Relaxed structures: Im-3m Na(110) on I4/mcm Hf2Ge(112)

8 cells of Na(110) on 2 of Hf2Ge(112), with [3-31] along [1-10]; the film is strained by +3.1% and −2.7% in the plane and +0.2% along its normal. The learned potential PET-MAD placed the film on the substrate, for up to three pairs of terminations. DFT then relaxed up to 6 Å on each side of the interface, with the rest of the substrate held and the rest of the film rigid, and the same atoms of each slab alone.

The interface (Ge24Hf48Na32), relaxed in r2SCAN+rVV10:
104
Lattice="0 9.2995 0 -10.683 0 0 0 0 38.4" pbc="T T F"
Hf -7.654 6.974 7.439
Hf -2.312 6.974 7.439
Ge -8.942 0.001 7.769
Ge -3.601 0.001 7.769
Ge -8.944 4.645 7.775
Ge -3.603 4.645 7.775
Hf -6.299 0.745 8.009
Hf -0.958 0.745 8.009
Hf -6.298 3.894 8.01
Hf -0.957 3.894 8.01
Hf -10.394 6.976 8.752
Hf -5.052 6.976 8.752
Hf -8.802 2.324 9.312
Hf -3.46 2.324 9.312
Ge -10.169 0.02 10.223
Ge -4.828 0.02 10.223
Ge -10.17 4.629 10.223
Ge -4.828 4.629 10.223
Hf -7.524 5.528 10.21
Hf -2.182 5.528 10.21
Hf -7.523 8.42 10.208
Hf -2.181 8.42 10.208
Hf -6.28 2.325 10.857
Hf -0.939 2.325 10.857
Hf -10.09 6.976 11.83
Hf -4.748 6.976 11.83
Ge -6.154 0 12.496
Ge -0.813 0 12.496
Hf -8.825 0.882 12.496
Hf -3.483 0.882 12.496
Hf -8.825 3.767 12.496
Hf -3.483 3.767 12.496
Ge -6.154 4.65 12.496
Ge -0.813 4.65 12.496
Hf -7.569 6.975 13.206
Hf -2.228 6.975 13.206
Hf -6.033 2.325 14.074
Hf -0.692 2.325 14.074
Ge -7.448 0 14.784
Ge -2.107 0 14.784
Ge -7.448 4.65 14.784
Ge -2.107 4.65 14.784
Hf -10.119 5.532 14.784
Hf -4.777 5.532 14.784
Hf -10.119 8.417 14.784
Hf -4.777 8.417 14.784
Hf -8.852 2.324 15.463
Hf -3.512 2.326 15.464
Hf -7.318 6.97 16.424
Hf -1.976 6.98 16.424
Ge -3.436 0.002 17.065
Hf -6.094 0.872 17.083
Hf -0.749 0.871 17.082
Hf -6.09 3.779 17.087
Hf -0.754 3.779 17.077
Ge -8.777 4.65 17.063
Ge -3.438 4.654 17.055
Ge -8.779 9.296 17.051
Hf -10.123 6.977 17.923
Hf -4.783 6.974 17.926
Hf -8.647 2.318 18.594
Hf -3.315 2.332 18.604
Hf -2.014 5.475 19.244
Hf -7.364 8.473 19.241
Hf -7.361 5.42 19.298
Hf -2.007 8.536 19.296
Ge -10.089 4.64 19.556
Ge -4.708 4.662 19.607
Ge -10.047 9.295 19.61
Ge -4.755 9.298 19.564
Hf -6.084 2.344 19.821
Hf -0.742 2.311 19.798
Na -9.879 6.824 21.443
Na -4.246 7.133 21.455
Na -8.833 3.162 21.939
Na -3.634 1.407 21.97
Na -1.916 4.349 22.385
Na -7.175 9.259 22.407
Na -0.454 0.344 22.527
Na -5.893 4.678 22.455
Na -7.97 6.157 24.881
Na -1.248 7.111 24.905
Na -6.449 2.395 25.023
Na -5.018 8.22 25.094
Na -10.428 3.612 25.151
Na -2.5 1.438 25.276
Na -3.867 4.801 25.331
Na -9.199 0.193 25.364
Na -0.475 0.791 28.078
Na -4.481 1.953 28.078
Na -8.487 3.116 28.078
Na -1.81 4.278 28.078
Na -5.816 5.441 28.078
Na -9.822 6.603 28.078
Na -3.146 7.766 28.078
Na -7.152 8.928 28.078
Na -9.155 0.214 31.038
Na -2.478 1.376 31.038
Na -6.484 2.539 31.038
Na -10.49 3.701 31.038
Na -3.813 4.864 31.038
Na -7.819 6.026 31.038
Na -1.142 7.188 31.038
Na -5.149 8.351 31.038

The strained slab of Im-3m Na(110) alone (Na32), relaxed in r2SCAN+rVV10:
32
Lattice="0 9.2995 0 -10.683 0 0 0 0 22.4" pbc="T T F"
Na -0.464 0.806 6.809
Na -4.477 1.981 6.815
Na -8.476 3.124 6.792
Na -1.801 4.291 6.795
Na -5.811 5.455 6.81
Na -9.808 6.613 6.799
Na -3.143 7.783 6.798
Na -7.142 8.945 6.802
Na -9.136 0.236 9.707
Na -2.471 1.399 9.71
Na -6.489 2.566 9.708
Na -10.478 3.723 9.699
Na -3.802 4.879 9.706
Na -7.815 6.051 9.709
Na -1.137 7.219 9.698
Na -5.143 8.372 9.707
Na -0.47 0.813 12.647
Na -4.476 1.976 12.647
Na -8.482 3.138 12.647
Na -1.805 4.301 12.647
Na -5.811 5.463 12.647
Na -9.818 6.625 12.647
Na -3.141 7.788 12.647
Na -7.147 8.95 12.647
Na -9.15 0.236 15.608
Na -2.473 1.398 15.608
Na -6.479 2.561 15.608
Na -10.485 3.723 15.608
Na -3.808 4.886 15.608
Na -7.814 6.048 15.608
Na -1.137 7.211 15.608
Na -5.144 8.373 15.608

The interface (Ge24Hf48Na32), relaxed in r2SCAN+rVV10:
104
Lattice="0 9.2995 0 -10.683 0 0 0 0 38.4" pbc="T T F"
Hf -8.933 2.329 7.2
Hf -3.591 2.329 7.2
Hf -7.533 6.972 8.075
Hf -2.192 6.972 8.075
Ge -8.949 4.705 8.363
Ge -3.607 4.705 8.363
Ge -8.948 9.243 8.355
Ge -3.606 9.243 8.355
Hf -6.297 0.867 8.648
Hf -0.955 0.867 8.648
Hf -6.297 3.781 8.643
Hf -0.955 3.781 8.643
Hf -10.33 6.977 9.405
Hf -4.988 6.977 9.405
Hf -8.783 2.326 10.101
Hf -3.441 2.326 10.101
Hf -7.535 5.529 10.842
Hf -2.193 5.529 10.842
Hf -7.533 8.419 10.84
Hf -2.192 8.419 10.84
Ge -10.189 0.019 10.879
Ge -4.848 0.019 10.879
Ge -10.19 4.631 10.877
Ge -4.848 4.631 10.877
Hf -6.282 2.326 11.581
Hf -0.941 2.326 11.581
Hf -10.089 6.975 12.483
Hf -4.748 6.975 12.483
Ge -6.154 0 13.153
Ge -0.813 0 13.153
Hf -8.825 0.882 13.153
Hf -3.483 0.882 13.153
Hf -8.825 3.767 13.153
Hf -3.483 3.767 13.153
Ge -6.154 4.65 13.153
Ge -0.813 4.65 13.153
Hf -7.569 6.975 13.863
Hf -2.228 6.975 13.863
Hf -6.033 2.325 14.732
Hf -0.692 2.325 14.732
Hf -10.113 5.532 15.447
Hf -4.771 5.532 15.446
Hf -10.112 8.416 15.447
Hf -4.771 8.416 15.445
Ge -7.451 4.653 15.46
Ge -2.109 4.652 15.46
Ge -7.451 9.296 15.461
Ge -2.109 9.296 15.459
Hf -8.878 2.325 16.196
Hf -3.536 2.324 16.193
Hf -7.325 6.975 17.068
Hf -1.983 6.973 17.066
Hf -6.076 0.878 17.746
Hf -0.734 0.877 17.746
Hf -6.077 3.771 17.744
Hf -0.734 3.771 17.749
Ge -8.766 4.657 17.746
Ge -3.424 4.656 17.743
Ge -8.765 9.292 17.746
Ge -3.425 9.29 17.742
Hf -4.789 6.973 18.548
Hf -10.131 6.973 18.551
Hf -8.555 2.324 19.234
Hf -3.231 2.323 19.229
Hf -7.295 5.502 19.899
Hf -1.958 5.497 19.902
Hf -1.953 8.443 19.89
Hf -7.294 8.45 19.903
Ge -4.645 0.004 20.149
Ge -4.656 4.638 20.143
Ge -9.985 4.656 20.154
Ge -9.989 9.293 20.15
Na -0.61 2.33 21.322
Na -5.949 2.309 21.4
Na -4.896 6.968 22.004
Na -10.401 6.979 22.078
Na -3.116 0.423 22.766
Na -8.576 0.454 22.765
Na -3.24 4.127 22.76
Na -8.546 4.231 22.781
Na -2.494 7.098 25.127
Na -6.09 8.701 25.073
Na -0.707 3.974 25.158
Na -5.527 5.118 25.243
Na -0.189 0.476 25.285
Na -8.981 6.65 25.436
Na -3.774 2.003 25.626
Na -7.844 2.506 25.584
Na -1.803 1.085 28.307
Na -5.809 2.248 28.307
Na -9.815 3.41 28.307
Na -3.138 4.572 28.307
Na -7.144 5.735 28.307
Na -0.467 6.897 28.307
Na -4.473 8.06 28.307
Na -8.48 9.222 28.307
Na -10.482 0.508 31.268
Na -3.806 1.67 31.268
Na -7.812 2.833 31.268
Na -1.135 3.995 31.268
Na -5.141 5.158 31.268
Na -9.147 6.32 31.268
Na -2.47 7.482 31.268
Na -6.476 8.645 31.268

The interface (Ge24Hf48Na32), relaxed in r2SCAN+rVV10:
104
Lattice="0 9.2995 0 -10.683 0 0 0 0 38.4" pbc="T T F"
Ge -9.001 4.661 7.523
Ge -3.659 4.661 7.523
Ge -9.005 9.289 7.517
Ge -3.664 9.289 7.517
Hf -6.35 0.827 7.715
Hf -1.009 0.827 7.715
Hf -6.345 3.811 7.718
Hf -1.004 3.811 7.718
Hf -10.224 6.978 8.358
Hf -4.882 6.978 8.358
Hf -8.807 2.325 9.026
Hf -3.466 2.325 9.026
Ge -10.179 0.018 9.867
Ge -4.837 0.018 9.867
Ge -10.179 4.631 9.867
Ge -4.838 4.631 9.867
Hf -7.529 5.522 9.892
Hf -2.187 5.522 9.892
Hf -7.527 8.423 9.888
Hf -2.185 8.423 9.888
Hf -6.285 2.326 10.547
Hf -0.943 2.326 10.547
Hf -10.078 6.976 11.437
Hf -4.736 6.976 11.437
Ge -6.16 0.005 12.166
Ge -0.818 0.005 12.166
Hf -8.836 0.883 12.178
Hf -3.495 0.883 12.178
Hf -8.833 3.762 12.174
Hf -3.491 3.762 12.174
Ge -6.158 4.645 12.168
Ge -0.816 4.645 12.168
Hf -7.569 6.975 12.868
Hf -2.228 6.975 12.868
Hf -6.033 2.325 13.736
Hf -0.692 2.325 13.736
Ge -7.448 0 14.447
Ge -2.107 0 14.447
Ge -7.448 4.65 14.447
Ge -2.107 4.65 14.447
Hf -10.119 5.532 14.447
Hf -4.777 5.532 14.447
Hf -10.119 8.417 14.447
Hf -4.777 8.417 14.447
Hf -8.85 2.323 15.139
Hf -3.508 2.327 15.139
Hf -7.331 6.973 16.023
Hf -1.989 6.975 16.024
Ge -8.766 4.66 16.744
Ge -3.424 4.674 16.745
Ge -8.767 9.276 16.743
Ge -3.425 9.286 16.743
Hf -6.085 0.874 16.774
Hf -0.741 0.865 16.77
Hf -6.081 3.785 16.768
Hf -0.743 3.776 16.777
Hf -10.179 6.961 17.51
Hf -4.839 6.986 17.509
Hf -8.658 2.318 18.244
Hf -3.317 2.33 18.238
Hf -7.378 5.515 18.988
Hf -2.045 5.526 18.996
Hf -7.388 8.42 18.986
Hf -2.038 8.434 18.991
Ge -10.078 0.016 19.224
Ge -4.759 0.055 19.237
Ge -10.098 4.589 19.246
Ge -4.735 4.634 19.226
Hf -0.772 2.29 19.511
Hf -6.106 2.356 19.506
Hf -10.019 6.942 20.441
Hf -4.686 7.009 20.445
Na -8.519 3.52 21.641
Na -3.264 1.155 21.654
Na -6.636 0.41 22.163
Na -10.155 0.515 22.238
Na -1.163 4.177 22.228
Na -4.818 4.154 22.253
Na -7.426 6.628 22.424
Na -2.046 7.332 22.39
Na -4.54 7.58 24.614
Na -10.407 6.455 24.684
Na -1.681 0.671 25.055
Na -5.369 1.846 25.075
Na -9.583 2.896 25.062
Na -2.778 4.362 25.242
Na -6.856 5.035 25.28
Na -8.155 8.886 25.252
Na -10.169 0.092 28.003
Na -3.492 1.254 28.003
Na -7.498 2.417 28.003
Na -0.821 3.579 28.003
Na -4.827 4.742 28.003
Na -8.834 5.904 28.003
Na -2.157 7.067 28.003
Na -6.163 8.229 28.003
Na -1.489 0.677 30.963
Na -5.495 1.84 30.963
Na -9.501 3.002 30.963
Na -2.824 4.165 30.963
Na -6.83 5.327 30.963
Na -0.153 6.489 30.963
Na -4.159 7.652 30.963
Na -8.166 8.814 30.963
